Relaxed surfaces of Hf2B3SnNa (P-3m1)

Miller indices refer to the conventional cell with roughly a = 3.2 Å, c = 23.7 Å. A slab's termination, or an adsorbate's site, needn't be the most stable one. Unless it was free, the lattice is the bulk crystal's, which may come from another functional.

A (0001) slab (6 B, 4 Hf, 2 Na and 2 Sn atoms), relaxed in r2SCAN:
14
Lattice="3.1951 0 0 -1.5975 2.767 0 0 0 35.4952" pbc="T T F"
Na 0 1.845 7.467
Sn 1.598 0.922 10.147
Hf 0 0 12.632
B 1.598 0.922 14.297
B 0 1.845 14.282
Hf 0 0 16.012
B 0 1.845 17.745
B 1.598 0.922 17.75
Hf 0 0 19.483
B 1.598 0.922 21.214
B 0 1.845 21.198
Hf 0 0 22.863
Sn 0 1.845 25.348
Na 1.598 0.922 28.028

A (11-22) slab (42 B, 28 Hf, 14 Na and 14 Sn atoms), relaxed in r2SCAN with the first 38 atoms held:
98
Lattice="5.534 0 0 0 23.8913 0 0 0 26.8852" pbc="T T F"
Hf 0 17.967 11.353
Sn 4.612 6.886 11.469
B 1.845 19.603 11.573
B 3.689 19.615 11.575
Na 0.922 9.515 11.824
Hf 0 21.314 11.804
B 1.845 23.035 12.037
B 3.689 23.038 12.037
Na 4.612 12.668 12.25
Hf 0 0.868 12.269
B 1.845 2.567 12.498
B 3.689 2.579 12.5
Sn 0.922 15.296 12.604
Hf 0 4.215 12.721
Hf 2.767 17.753 12.936
Sn 1.845 6.672 13.053
B 0.922 19.402 13.158
B 4.612 19.389 13.157
Na 3.689 9.301 13.407
Hf 2.767 21.1 13.388
B 0.922 22.825 13.62
B 4.612 22.821 13.62
Na 1.845 12.454 13.833
Hf 2.767 0.654 13.852
B 0.922 2.366 14.083
B 4.612 2.353 14.082
Sn 3.689 15.083 14.187
Hf 2.767 4.002 14.304
Hf 0 17.539 14.519
Sn 4.612 6.459 14.636
B 1.845 19.176 14.74
B 3.689 19.188 14.741
Na 0.922 9.087 14.99
Hf 0 20.887 14.971
B 1.845 22.608 15.203
B 3.689 22.611 15.203
Hf 0 0.441 15.436
Na 4.612 12.24 15.416
Na 1.116 15.364 6.107
Sn 3.787 16.321 7.484
Na 1.125 9.819 7.994
Hf 5.505 18.74 8.123
Na 4.351 13.245 8.207
B 1.867 20.11 8.488
B 3.665 20.137 8.513
Hf 5.527 21.828 8.667
B 1.894 23.46 8.992
B 3.64 23.471 8.993
Hf 0.008 1.256 9.12
Sn 0.872 15.955 9.099
B 1.863 2.947 9.422
B 3.669 2.976 9.409
Hf 0.029 4.42 9.488
Hf 2.772 18.253 9.685
Sn 1.697 6.999 9.8
Na 3.823 9.504 9.826
B 0.919 19.888 10.015
B 4.617 19.869 10.023
Na 1.661 13.041 10.202
Hf 2.767 21.562 10.238
B 0.915 23.257 10.478
B 4.618 23.26 10.479
Hf 2.767 1.077 10.686
Sn 3.753 15.484 10.703
B 4.617 2.745 10.932
B 0.918 2.757 10.944
Hf 2.769 4.41 11.091
B 1.838 2.133 15.656
B 3.695 2.151 15.664
Hf 5.533 3.77 15.9
Sn 0.941 14.937 16.043
Hf 2.768 17.368 16.156
B 0.916 19.019 16.313
B 4.615 19.007 16.3
Sn 1.765 6.235 16.502
Hf 2.766 20.687 16.549
B 0.917 22.388 16.759
B 4.619 22.39 16.76
Hf 2.771 0.188 17.002
Na 3.75 8.641 17.028
B 0.921 1.878 17.221
B 4.621 1.862 17.232
Hf 2.768 3.491 17.533
Sn 3.79 14.787 17.459
Na 1.785 12.316 17.764
Hf 5.499 17.37 17.784
B 1.865 18.8 17.837
B 3.666 18.832 17.825
Hf 5.525 20.514 18.128
B 1.892 22.179 18.25
B 3.642 22.192 18.25
Sn 4.645 5.763 18.266
Hf 0.008 23.81 18.578
B 1.877 1.614 18.726
B 3.67 1.64 18.749
Hf 0.041 3.006 19.129
Na 0.892 8.334 19.238
Sn 1.858 5.495 19.66

A (01-13) slab (24 B, 16 Hf, 8 Na and 8 Sn atoms), relaxed in r2SCAN with the first 22 atoms held:
56
Lattice="3.1951 0 0 -1.5975 25.0897 0 0 0 25.5424" pbc="T T F"
B 1.598 3.563 10.808
B 0 21.527 11.352
B 0 3.88 11.674
Hf 1.598 23.449 11.655
B 1.598 0.304 11.951
Hf 1.598 5.743 11.998
Sn 0 8.388 12.049
Na 1.598 11.196 12.041
Na 1.598 14.809 12.73
Sn 0 17.617 12.722
B 0 0.612 12.82
Hf 1.598 20.262 12.772
Hf 1.598 2.556 13.116
B 0 22.125 13.097
B 0 4.479 13.419
B 1.598 22.442 13.963
B 1.598 4.796 14.285
Hf 0 24.365 14.266
B 0 1.219 14.562
Hf 0 6.659 14.61
Sn 1.598 9.303 14.66
Na 0 12.112 14.653
Na 1.598 13.581 6.512
Sn 0 16.32 6.765
Hf 1.598 18.821 7.364
B 0 20.366 8.008
Hf 1.598 0.803 8.053
B 0 2.548 8.34
Na 0 10.063 8.793
B 1.598 20.734 8.752
B 1.598 2.961 9.02
Sn 1.598 7.341 9.147
Hf 0 22.583 9.127
Hf 0 4.77 9.423
B 1.598 24.518 9.384
Na 0 13.889 9.612
Sn 1.598 16.705 9.662
Hf 0 19.356 10.152
B 0 24.825 10.233
B 1.598 21.217 10.501
Hf 0 1.631 10.582
Hf 0 21.189 15.317
B 1.598 1.49 15.437
Sn 1.598 18.578 15.514
Hf 0 3.467 15.724
B 1.598 22.976 15.763
Na 0 15.883 15.93
B 1.598 5.374 16.018
B 0 23.363 16.453
Hf 0 0.048 16.814
B 0 5.758 16.774
B 1.598 2.057 17.236
Hf 1.598 7.372 17.269
Sn 0 9.909 17.649
B 0 2.222 17.701
Na 1.598 12.633 17.815

A (11-26) slab (42 B, 28 Hf, 14 Na and 14 Sn atoms), relaxed in r2SCAN with the first 42 atoms held:
98
Lattice="5.534 0 0 0 25.5433 0 0 0 27.7242" pbc="T T F"
Hf 0 19.136 11.729
Na 0.922 6.501 11.784
Hf 2.767 15.406 11.942
B 4.612 24.547 12.196
B 0.922 24.559 12.201
Sn 1.845 3.443 12.27
B 1.845 20.746 12.381
B 3.689 20.749 12.382
Sn 3.689 12.509 12.493
B 0.922 16.948 12.567
B 4.612 16.936 12.562
Hf 2.767 0.546 12.82
Na 4.612 9.45 12.978
Hf 0 22.359 13.034
Hf 2.767 18.537 13.21
Na 3.689 5.902 13.265
Hf 0 14.807 13.423
B 1.845 23.948 13.677
B 3.689 23.959 13.682
Sn 4.612 2.844 13.751
B 0.922 20.15 13.863
B 4.612 20.146 13.861
Sn 0.922 11.909 13.974
B 1.845 16.337 14.043
B 3.689 16.349 14.047
Hf 0 25.49 14.301
Na 1.845 8.851 14.459
Hf 2.767 21.759 14.514
Na 0.922 5.302 14.746
Hf 0 17.937 14.691
Hf 2.767 14.207 14.904
Sn 1.845 2.244 15.231
B 4.612 23.348 15.158
B 0.922 23.36 15.162
B 1.845 19.547 15.342
B 3.689 19.55 15.344
Sn 3.689 11.31 15.454
B 0.922 15.749 15.528
B 4.612 15.737 15.523
Hf 2.767 24.89 15.782
Na 4.612 8.251 15.94
Hf 0 21.16 15.995
Hf 0.015 17.584 7.543
Na 1.73 11.853 7.612
Sn 0.895 14.765 7.647
B 1.858 18.791 8.212
B 3.648 18.78 8.214
Hf 5.527 20.447 8.828
Sn 3.74 13.912 8.971
Hf 2.75 16.711 9.004
B 1.889 21.926 9.533
B 3.643 21.928 9.538
B 0.911 18.226 9.65
B 4.606 18.212 9.642
Na 3.86 6.987 9.704
Na 4.486 10.963 9.673
Hf 0.004 23.536 10.077
Hf 2.767 19.779 10.262
Hf 5.514 16.053 10.441
Sn 0.993 13.232 10.65
Sn 4.629 3.851 10.811
B 1.879 25.109 10.793
B 3.662 25.12 10.793
B 0.916 21.363 10.933
B 4.618 21.363 10.932
B 1.836 17.551 11.094
B 3.689 17.566 11.101
Hf 0.005 1.006 11.174
Na 1.791 10.163 11.187
Hf 2.765 22.966 11.553
Hf 2.769 17.331 16.171
Na 3.743 4.59 16.537
Hf 5.529 13.747 16.551
B 1.845 22.731 16.624
B 3.698 22.745 16.63
B 0.916 18.934 16.792
B 4.618 18.933 16.792
Sn 0.905 10.902 16.913
B 1.872 15.177 16.931
B 3.655 15.187 16.931
Sn 4.541 1.521 17.074
Hf 0.02 24.244 17.283
Hf 2.767 20.517 17.462
Hf 5.53 16.76 17.647
Na 1.674 7.766 18.02
Na 1.048 3.79 18.051
B 0.928 22.085 18.082
B 4.623 22.071 18.075
B 1.891 18.368 18.186
B 3.645 18.37 18.191
Hf 2.784 23.585 18.72
Sn 1.794 0.841 18.753
Hf 0.007 19.85 18.896
B 1.886 21.516 19.51
B 3.676 21.505 19.512
Na 3.804 2.9 20.113
Sn 4.639 25.531 20.077
Hf 5.519 22.713 20.181

A (11-26) slab (42 B, 28 Hf, 14 Na and 14 Sn atoms), relaxed in r2SCAN with the first 58 atoms held:
98
Lattice="5.534 0 0 0 25.5433 0 0 0 29.5848" pbc="T T F"
B 1.845 20.746 11.83
B 3.689 20.749 11.832
Sn 3.689 12.509 11.942
B 0.922 16.948 12.016
B 4.612 16.936 12.011
Hf 2.767 0.546 12.27
Na 4.612 9.45 12.428
Hf 0 22.359 12.483
Na 3.689 5.902 12.715
Hf 2.767 18.537 12.659
Hf 0 14.807 12.873
B 1.845 23.948 13.126
B 3.689 23.959 13.131
Sn 4.612 2.844 13.2
B 0.922 20.15 13.312
B 4.612 20.146 13.311
Sn 0.922 11.909 13.423
B 1.845 16.337 13.492
B 3.689 16.349 13.497
Hf 0 25.49 13.751
Na 1.845 8.851 13.909
Hf 2.767 21.759 13.964
Hf 0 17.937 14.14
Na 0.922 5.302 14.195
Hf 2.767 14.207 14.353
B 4.612 23.348 14.607
B 0.922 23.36 14.612
Sn 1.845 2.244 14.681
B 1.845 19.547 14.792
B 3.689 19.55 14.793
Sn 3.689 11.31 14.904
B 0.922 15.749 14.978
B 4.612 15.737 14.973
Hf 2.767 24.89 15.231
Na 4.612 8.251 15.389
Hf 0 21.16 15.445
Hf 2.767 17.338 15.621
Na 3.689 4.703 15.676
Hf 0 13.608 15.834
B 1.845 22.749 16.088
B 3.689 22.76 16.093
Sn 4.612 1.645 16.162
B 4.612 18.948 16.273
B 0.922 18.951 16.274
Sn 0.922 10.71 16.385
B 1.845 15.138 16.454
B 3.689 15.15 16.458
Hf 0 24.291 16.712
Na 1.845 7.652 16.87
Hf 2.767 20.56 16.925
Hf 0 16.738 17.102
Na 0.922 4.103 17.157
Hf 2.767 13.008 17.315
Sn 1.845 1.045 17.642
B 4.612 22.149 17.569
B 0.922 22.161 17.573
B 1.845 18.348 17.753
B 3.689 18.351 17.755
Na 1.912 12.03 6.781
Sn 0.866 14.78 7.265
Hf 2.721 17 8.432
Sn 3.619 14.15 8.535
Na 4.508 11.186 9.025
B 0.885 18.236 9.18
B 4.625 18.218 9.154
Hf 2.759 19.837 9.737
Hf 5.526 16.117 9.854
Sn 1.03 13.239 10.116
B 0.873 21.343 10.464
B 4.66 21.336 10.462
Na 1.779 10.189 10.646
B 1.844 17.6 10.57
B 3.677 17.618 10.564
Hf 2.772 22.973 11.021
Hf 5.53 19.181 11.202
Hf 2.77 15.432 11.376
B 0.897 24.588 11.742
B 4.625 24.552 11.749
B 0.909 14.545 17.836
B 4.637 14.51 17.843
Hf 2.764 23.665 18.209
Hf 0.004 19.916 18.383
Hf 2.762 16.125 18.564
Na 3.755 3.365 18.939
B 1.857 21.479 19.021
B 3.69 21.498 19.015
B 0.874 17.761 19.123
B 4.661 17.754 19.121
Sn 4.504 0.315 19.469
Hf 0.008 22.98 19.731
Hf 2.775 19.26 19.848
B 0.909 20.88 20.431
B 4.649 20.862 20.404
Na 1.026 2.368 20.56
Sn 1.915 24.947 21.049
Hf 2.813 22.097 21.152
Sn 4.668 24.317 22.32
Na 3.622 1.524 22.804

A (11-24) slab (42 B, 28 Hf, 14 Na and 14 Sn atoms), relaxed in r2SCAN with the first 42 atoms held:
98
Lattice="5.534 0 0 0 24.5239 0 0 0 28.2121" pbc="T T F"
B 1.845 0.836 11.921
B 3.689 0.848 11.924
Na 0.922 7.812 12.149
Sn 3.689 13.861 12.127
Hf 2.767 19.932 12.111
Hf 0 2.442 12.354
B 0.922 21.612 12.564
B 4.612 21.608 12.563
Hf 0 16.255 12.773
Sn 1.845 4.835 13
Na 4.612 10.884 12.978
Hf 2.767 23.288 13.017
B 1.845 17.848 13.203
B 3.689 17.861 13.206
B 0.922 0.432 13.467
B 4.612 0.419 13.463
Na 3.689 7.396 13.692
Sn 0.922 13.445 13.669
Hf 0 19.516 13.653
Hf 2.767 2.025 13.897
B 1.845 21.192 14.106
B 3.689 21.195 14.107
Hf 2.767 15.838 14.315
Sn 4.612 4.419 14.543
Na 1.845 10.468 14.521
Hf 0 22.872 14.559
B 0.922 17.444 14.749
B 4.612 17.432 14.746
B 1.845 0.003 15.006
B 3.689 0.015 15.009
Na 0.922 6.98 15.234
Sn 3.689 13.029 15.212
Hf 2.767 19.099 15.195
Hf 0 1.609 15.439
B 0.922 20.779 15.649
B 4.612 20.776 15.648
Hf 0 15.422 15.858
Sn 1.845 4.003 16.085
Na 4.612 10.051 16.063
Hf 2.767 22.456 16.101
B 1.845 17.016 16.288
B 3.689 17.028 16.291
Na 1.891 12.68 7.21
Sn 0.89 15.517 7.234
Hf 2.725 17.892 8.108
Sn 3.642 15.059 8.58
B 0.887 19.213 8.696
B 4.626 19.192 8.668
Hf 2.758 20.874 9.065
Na 4.52 12.115 9.439
Hf 5.529 17.195 9.626
B 4.658 22.442 9.603
B 0.875 22.451 9.604
Hf 2.773 24.102 9.945
Na 3.868 8.198 9.963
B 3.679 18.769 10.143
B 1.844 18.75 10.153
Sn 1.01 14.358 10.267
B 4.638 1.227 10.463
B 0.895 1.26 10.459
Hf 5.53 20.398 10.59
Hf 2.797 2.68 10.725
B 3.681 22.045 11.049
Na 1.795 11.369 11.078
B 1.85 22.046 11.051
Hf 2.769 16.699 11.214
Sn 4.497 5.188 11.405
Hf 0 23.72 11.473
B 0.927 18.288 11.671
B 4.607 18.271 11.66
B 4.607 24.1 16.541
B 0.927 24.116 16.552
Hf 0 18.668 16.739
Sn 1.037 12.676 16.807
Hf 2.765 1.165 16.998
Na 3.739 6.495 17.134
B 1.853 20.343 17.163
B 3.684 20.342 17.161
Hf 2.737 15.183 17.487
Hf 0.004 21.989 17.622
B 0.896 16.636 17.749
B 4.639 16.604 17.753
Sn 4.524 3.506 17.945
B 1.855 23.619 18.069
B 3.69 23.638 18.059
Na 1.666 9.666 18.249
Hf 2.761 18.286 18.268
Hf 0.005 0.669 18.586
B 0.876 19.946 18.609
B 4.659 19.936 18.608
Na 1.014 5.748 18.773
Hf 2.776 21.514 19.148
B 0.908 23.196 19.544
B 4.647 23.175 19.516
Sn 1.892 2.805 19.632
Hf 2.809 24.496 20.104
Sn 4.644 2.347 20.978
Na 3.643 5.184 21.002

A (11-21) slab (42 B, 28 Hf, 14 Na and 14 Sn atoms), relaxed in r2SCAN with the first 38 atoms held:
98
Lattice="5.534 0 0 2.767 23.7306 0 0 0 25.9788" pbc="T T F"
B 4.612 19.843 10.966
B 6.456 19.856 10.967
Hf 2.767 21.566 11.082
B 4.612 23.299 11.199
B 6.456 23.302 11.199
Hf 5.534 1.304 11.316
B 1.845 3.014 11.432
B 3.689 3.027 11.432
Hf 5.534 4.674 11.544
Sn 1.845 7.148 11.71
Na 3.689 9.794 11.889
Na 1.845 12.968 12.103
Sn 3.689 15.615 12.282
Hf 5.534 18.088 12.449
B 3.689 19.748 12.561
B 7.379 19.736 12.56
Hf 5.534 21.459 12.676
B 3.689 23.195 12.793
B 7.379 23.191 12.793
Hf 2.767 1.197 12.91
B 0.922 2.919 13.026
B 4.612 2.907 13.025
Hf 2.767 4.567 13.137
Sn 4.612 7.04 13.304
Na 6.456 9.687 13.483
Na 4.612 12.861 13.697
Sn 6.456 15.507 13.876
Hf 2.767 17.981 14.043
B 4.612 19.628 14.154
B 6.456 19.641 14.154
Hf 2.767 21.351 14.27
B 4.612 23.084 14.387
B 6.456 23.087 14.387
Hf 5.534 1.089 14.504
B 1.845 2.799 14.619
B 3.689 2.812 14.62
Hf 5.534 4.459 14.731
Sn 1.845 6.933 14.898
Na 4.422 8.296 6.937
Sn 6.442 16.22 7.234
Hf 2.728 18.748 7.576
Na 1.892 13.403 7.813
B 4.632 20.138 7.855
B 6.425 20.167 7.875
Hf 2.758 21.871 7.912
Sn 1.734 7.015 8.012
Hf 5.538 1.443 8.139
B 4.655 23.502 8.129
B 6.407 23.521 8.131
Hf 5.552 4.585 8.23
B 1.864 3.134 8.338
B 3.656 3.163 8.316
Sn 3.65 16.045 8.649
Hf 5.533 18.377 9.195
B 3.681 20.026 9.384
B 7.38 20.009 9.396
Hf 5.53 21.708 9.504
Na 1.236 9.746 9.591
B 3.682 23.41 9.633
B 7.382 23.412 9.634
Hf 2.765 1.386 9.736
Sn 4.691 7.148 9.805
B 0.914 3.09 9.864
B 4.61 3.071 9.852
Hf 2.754 4.753 9.865
Na 4.558 13.246 10.031
Sn 6.523 15.706 10.448
Hf 2.767 18.212 10.843
Na 3.894 9.402 15.552
Na 1.815 12.8 15.63
Hf 5.53 17.915 15.704
B 3.682 19.58 15.735
B 7.382 19.566 15.723
Sn 3.657 15.484 15.835
Hf 5.532 21.264 15.854
B 3.683 22.976 15.953
B 7.383 22.977 15.954
Hf 2.767 0.951 16.078
B 4.612 2.638 16.195
B 0.916 2.658 16.184
Hf 2.753 4.312 16.42
Sn 4.769 6.623 16.88
Sn 6.477 15.537 17.32
Hf 2.736 18.051 17.334
B 4.63 19.478 17.271
B 6.43 19.507 17.254
Na 4.605 12.757 17.391
Hf 2.76 21.202 17.443
B 4.657 22.863 17.456
B 6.407 22.879 17.455
Hf 5.539 0.785 17.668
B 1.87 2.487 17.7
B 3.66 2.515 17.728
Na 1.318 9.232 17.66
Hf 5.558 3.897 18.022
Sn 1.761 6.233 18.653
Na 1.801 13.259 19.312
Na 4.452 7.239 19.92

A (11-23) slab (42 B, 28 Hf, 14 Na and 14 Sn atoms), relaxed in r2SCAN with the first 42 atoms held:
98
Lattice="5.534 0 0 2.767 24.1569 0 0 0 27.4083" pbc="T T F"
B 4.612 18.859 11.451
B 6.456 18.871 11.453
Hf 2.767 3.43 11.588
Na 1.845 11.894 11.671
Hf 2.767 20.552 11.794
Sn 4.612 5.859 12.079
B 4.612 22.254 12.138
B 6.456 22.257 12.139
Sn 3.689 14.494 12.197
Hf 2.767 23.959 12.483
Na 6.456 8.459 12.606
Hf 5.534 16.924 12.689
B 1.845 1.482 12.823
B 3.689 1.495 12.826
B 7.379 18.542 13.017
B 3.689 18.555 13.019
Hf 5.534 3.113 13.153
Na 4.612 11.577 13.237
Hf 5.534 20.235 13.359
Sn 1.845 5.542 13.645
B 3.689 21.94 13.704
B 7.379 21.937 13.704
Sn 6.456 14.177 13.763
Hf 5.534 23.642 14.049
Na 3.689 8.142 14.171
Hf 2.767 16.607 14.255
B 0.922 1.178 14.392
B 4.612 1.165 14.389
B 4.612 18.225 14.582
B 6.456 18.238 14.585
Hf 2.767 2.796 14.719
Na 1.845 11.261 14.803
Hf 2.767 19.918 14.925
Sn 4.612 5.226 15.211
Sn 3.689 13.86 15.329
B 4.612 21.62 15.27
B 6.456 21.623 15.27
Hf 2.767 23.325 15.615
Na 0.922 7.825 15.737
Hf 5.534 16.29 15.821
B 1.845 0.848 15.955
B 3.689 0.861 15.957
Sn 6.445 15.774 7.251
Na 1.901 12.911 7.427
Hf 2.725 18.237 7.938
B 4.629 19.574 8.406
B 6.425 19.599 8.429
Sn 3.653 15.428 8.633
Hf 2.758 21.284 8.694
Na 1.191 9.083 8.779
B 4.659 22.886 9.13
B 6.409 22.896 9.13
Hf 5.541 0.409 9.37
Hf 5.533 17.647 9.496
Na 4.564 12.428 9.619
B 1.868 2.081 9.794
B 3.663 2.113 9.784
B 7.379 19.238 9.916
B 3.68 19.254 9.906
Hf 5.564 3.542 9.954
Hf 5.531 20.91 10.244
Sn 6.524 14.827 10.35
Sn 1.69 6.096 10.421
Na 3.852 8.541 10.58
B 3.681 22.585 10.598
B 7.385 22.587 10.6
Hf 2.767 0.122 10.918
Hf 2.766 17.26 11.11
B 0.92 1.781 11.289
B 4.615 1.771 11.277
B 3.686 17.949 16.131
B 7.381 17.939 16.119
Hf 5.535 2.46 16.298
Hf 5.534 19.598 16.49
Na 4.449 11.178 16.828
B 3.683 21.29 16.809
B 7.387 21.292 16.81
Sn 6.611 13.623 16.987
Sn 1.777 4.892 17.058
Hf 5.537 22.967 17.164
B 0.922 0.482 17.493
B 4.621 0.466 17.502
Hf 2.737 16.178 17.454
B 4.638 17.607 17.624
B 6.433 17.638 17.615
Na 3.737 7.291 17.79
Hf 2.768 2.073 17.912
Hf 2.76 19.311 18.038
B 4.659 20.98 18.278
B 6.409 20.991 18.278
Na 1.576 10.637 18.629
Hf 2.776 22.593 18.714
Sn 4.648 4.292 18.775
B 1.876 0.121 18.979
B 3.672 0.146 19.003
Hf 5.576 1.483 19.47
Na 0.866 6.809 19.981
Sn 1.856 3.946 20.158

A (11-20) slab (42 B, 28 Hf, 14 Na and 14 Sn atoms), relaxed in r2SCAN with the first 42 atoms held:
98
Lattice="5.534 0 0 0 23.6767 0 0 0 24.5852" pbc="T T F"
B 1.845 -0.002 10.695
B 3.689 0.002 10.695
Hf 0 1.738 10.695
B 1.845 3.452 10.695
B 3.689 3.465 10.695
Hf 0 5.116 10.695
Sn 1.845 7.595 10.695
Na 3.689 10.248 10.695
Na 1.845 13.429 10.695
Sn 3.689 16.082 10.695
Hf 0 18.561 10.695
B 1.845 20.212 10.695
B 3.689 20.224 10.695
Hf 0 21.938 10.695
B 0.922 0.002 12.293
B 4.612 -0.002 12.293
Hf 2.767 1.738 12.293
B 0.922 3.465 12.293
B 4.612 3.452 12.293
Hf 2.767 5.116 12.293
Sn 4.612 7.595 12.293
Na 0.922 10.248 12.293
Na 4.612 13.429 12.293
Sn 0.922 16.082 12.293
Hf 2.767 18.561 12.293
B 0.922 20.224 12.293
B 4.612 20.212 12.293
Hf 2.767 21.938 12.293
B 1.845 -0.002 13.89
B 3.689 0.002 13.89
Hf 0 1.738 13.89
B 1.845 3.452 13.89
B 3.689 3.465 13.89
Hf 0 5.116 13.89
Sn 1.845 7.595 13.89
Na 3.689 10.248 13.89
Na 1.845 13.429 13.89
Sn 3.689 16.082 13.89
Hf 0 18.561 13.89
B 1.845 20.212 13.89
B 3.689 20.224 13.89
Hf 0 21.938 13.89
Na 4.429 8.135 5.72
Na 1.105 15.542 5.72
Sn 1.716 7.19 6.947
Sn 3.818 16.486 6.947
Hf 0.02 4.795 7.39
Hf 5.514 18.882 7.39
Hf 0.005 1.656 7.517
Hf 5.529 22.02 7.517
B 3.642 0.011 7.619
B 1.865 3.357 7.601
B 3.655 3.39 7.576
B 1.879 20.287 7.576
B 3.669 20.32 7.601
B 1.892 23.665 7.619
Na 1.227 9.955 8.424
Na 4.307 13.722 8.424
Sn 4.691 7.462 8.765
Sn 0.843 16.215 8.765
Hf 2.749 5.085 9.01
Hf 2.785 18.592 9.01
B 0.917 -0.001 9.126
B 4.617 0.001 9.126
Hf 2.766 1.711 9.116
B 0.914 3.418 9.126
B 4.608 3.401 9.115
B 0.926 20.275 9.115
B 4.62 20.258 9.126
Hf 2.768 21.966 9.116
B 0.917 -0.001 15.459
B 4.617 0.001 15.459
Hf 2.766 1.711 15.469
B 0.914 3.418 15.459
B 4.608 3.401 15.471
B 0.926 20.275 15.471
B 4.62 20.258 15.459
Hf 2.768 21.966 15.469
Hf 2.749 5.085 15.575
Hf 2.785 18.592 15.575
Sn 4.691 7.462 15.82
Sn 0.843 16.215 15.82
Na 1.227 9.955 16.161
Na 4.307 13.722 16.161
B 3.642 0.011 16.966
B 1.865 3.357 16.984
B 3.655 3.39 17.009
B 1.879 20.287 17.009
B 3.669 20.32 16.984
B 1.892 23.665 16.966
Hf 0.005 1.656 17.068
Hf 5.529 22.02 17.068
Hf 0.02 4.795 17.195
Hf 5.514 18.882 17.195
Sn 1.716 7.19 17.638
Sn 3.818 16.486 17.638
Na 4.429 8.135 18.866
Na 1.105 15.542 18.866
